Relaxed point defects in MgHg3Te4 (P-43m)

Each is one defect in a periodic cell, named by the atoms that it adds and removes. Nearby atoms may have rearranged, and its site needn't be the most stable one. Unless it was free, the lattice is the bulk crystal's, which may come from another functional.

One interstitial H atom (HHg18Mg6Te24, charge +1), loosely relaxed in r2SCAN+rVV10:
49
Lattice="6.5039 -6.5039 6.5039 6.5039 -6.5039 -6.5039 6.5039 13.0078 0" pbc="T T T"
Te 8.251 -4.953 -4.961
Te 11.389 4.855 -4.879
Hg 9.779 0.07 -3.315
Hg 12.998 3.2 -3.262
Hg 9.698 6.452 -3.317
Hg 9.893 -6.638 -3.074
Hg 6.106 -2.871 -2.866
Te 11.457 -4.875 -1.579
Te 8.199 -1.591 -1.599
Te 14.622 -1.595 -1.603
Te 4.931 1.583 -1.626
Te 11.404 1.595 -1.593
Te 8.104 4.895 -1.595
Te 14.575 4.867 -1.598
Te 11.352 8.044 -1.607
Hg 3.4 3.447 -0.157
Mg 6.52 -6.496 0.013
Mg 13.043 -6.494 0.037
Hg 9.791 -3.295 0.045
Hg 16.274 -3.25 -0.048
Mg 6.557 0.014 0.012
Mg 13 -0.017 0.001
Mg 19.414 -0.025 -0.007
Hg 16.195 3.165 -0.027
Hg 9.774 3.267 -0.026
Mg 6.519 6.517 0.005
Hg 9.705 9.754 -0.002
H 2.552 0.513 0.488
Te 11.351 -8.123 1.545
Te 8.111 -4.895 1.616
Te 14.625 -4.857 1.602
Te 4.912 -1.62 1.571
Te 11.403 -1.612 1.619
Te 8.147 1.626 1.603
Te 14.577 1.599 1.622
Te 4.944 4.91 1.644
Te 11.407 4.898 1.592
Te 8.122 8.102 1.624
Hg 6.494 -3.259 3.226
Hg 13.017 -3.241 3.248
Hg 9.766 0.008 3.24
Hg 6.567 3.238 3.244
Hg 12.961 3.245 3.242
Hg 9.772 6.475 3.242
Hg 9.727 -6.505 3.267
Te 4.89 -4.89 4.877
Te 8.076 -1.583 4.866
Te 11.405 1.588 4.899
Te 14.568 4.883 4.884

One interstitial H atom (HHg18Mg6Te24, charge -1), relaxed in r2SCAN+rVV10:
49
Lattice="6.5039 -6.5039 6.5039 6.5039 -6.5039 -6.5039 6.5039 13.0078 0" pbc="T T T"
Mg 12.705 6.672 -6.211
H 5.168 -5.106 -5.116
Te 8.158 -4.816 -4.862
Te 11.373 4.572 -4.915
Hg 10.452 7.149 -4.032
Hg 9.828 -6.468 -3.355
Hg 9.845 0.034 -3.318
Hg 13.025 -3.244 -3.185
Hg 13.02 3.101 -3.178
Hg 6.583 -3.238 -3.078
Hg 6.631 3.313 -3.029
Te 8.352 5.094 -1.814
Te 8.056 -8.018 -1.724
Te 17.82 1.645 -1.66
Te 11.427 -4.948 -1.583
Te 14.68 -1.611 -1.6
Te 8.211 -1.542 -1.558
Te 4.898 1.573 -1.626
Te 11.384 1.546 -1.508
Te 11.352 8.149 -1.527
Hg 9.614 3.34 -0.088
Hg 16.08 3.285 -0.099
Mg 6.602 6.365 -0.091
Mg 12.953 -6.618 0.048
Hg 16.161 -3.468 -0.04
Hg 9.75 -3.32 0.01
Mg 13.012 -0.091 0.042
Mg 6.506 0.004 0.011
Hg 3.268 3.26 -0.045
Mg 12.959 6.48 0.002
Hg 9.615 9.828 -0.025
Te 11.365 -8.256 1.634
Te 8.109 -4.959 1.614
Te 4.919 -1.657 1.577
Te 11.449 -1.744 1.638
Te 8.102 1.633 1.603
Te 14.494 1.664 1.62
Te 11.436 4.782 1.597
Te 4.951 4.863 1.584
Te 8.096 8.05 1.574
Te 14.512 -4.975 1.66
Hg 9.792 -0.031 3.124
Hg 9.826 6.472 3.145
Hg 9.761 -6.612 3.248
Hg 6.526 -3.291 3.255
Hg 13.033 3.313 3.45
Te 8.123 -1.592 4.862
Te 11.41 1.492 4.88
Te 7.982 -7.91 5.044

One interstitial H atom (HHg18Mg6Te24, atomic moments summing to 0.5 μB), loosely relaxed in r2SCAN+rVV10:
49
Lattice="6.5039 -6.5039 6.5039 6.5039 -6.5039 -6.5039 6.5039 13.0078 0" pbc="T T T"
Te 8.328 -5.112 -5.132
Te 11.358 4.885 -4.86
Te 11.396 -1.57 -4.835
Hg 6.646 -3.345 -3.319
Hg 13.009 3.239 -3.265
Hg 9.732 0.047 -3.198
Hg 6.518 3.221 -3.244
Hg 9.739 6.522 -3.201
Hg 9.813 -6.583 -3.097
Te 4.893 -4.876 -1.599
Te 11.38 -4.837 -1.566
Te 8.091 -1.558 -1.574
Te 14.596 -1.598 -1.593
Te 4.885 1.622 -1.613
Te 11.407 1.632 -1.578
Te 17.851 1.639 -1.61
Te 8.08 4.899 -1.589
Te 14.547 4.897 -1.565
Mg 19.383 -0.056 -0.058
Hg 3.325 3.441 -0.097
Hg 9.737 -9.712 0.039
Mg 12.96 -6.477 0.026
Hg 3.248 -3.237 -0.007
Hg 9.727 -3.17 0.034
Hg 16.253 -3.249 -0.01
Mg 6.469 0.02 0.029
Mg 12.991 -0.001 0.017
Hg 9.754 3.288 0.005
Mg 6.479 6.512 0.014
Mg 12.952 6.532 0.031
H 2.79 0.371 0.332
Te 11.412 -8.121 1.63
Te 8.119 -4.893 1.6
Te 14.619 -4.893 1.604
Te 4.902 -1.629 1.644
Te 8.105 1.628 1.602
Te 14.621 1.589 1.604
Te 11.393 4.893 1.641
Te 8.102 8.119 1.602
Te 11.411 -1.601 1.65
Hg 9.749 -6.517 3.241
Hg 6.52 -3.29 3.25
Hg 9.75 0.032 3.242
Hg 13.029 3.223 3.237
Hg 9.73 6.505 3.247
Hg 6.518 3.24 3.256
Te 8.054 -1.551 4.879
Te 11.394 1.615 4.9
Te 14.578 4.879 4.876
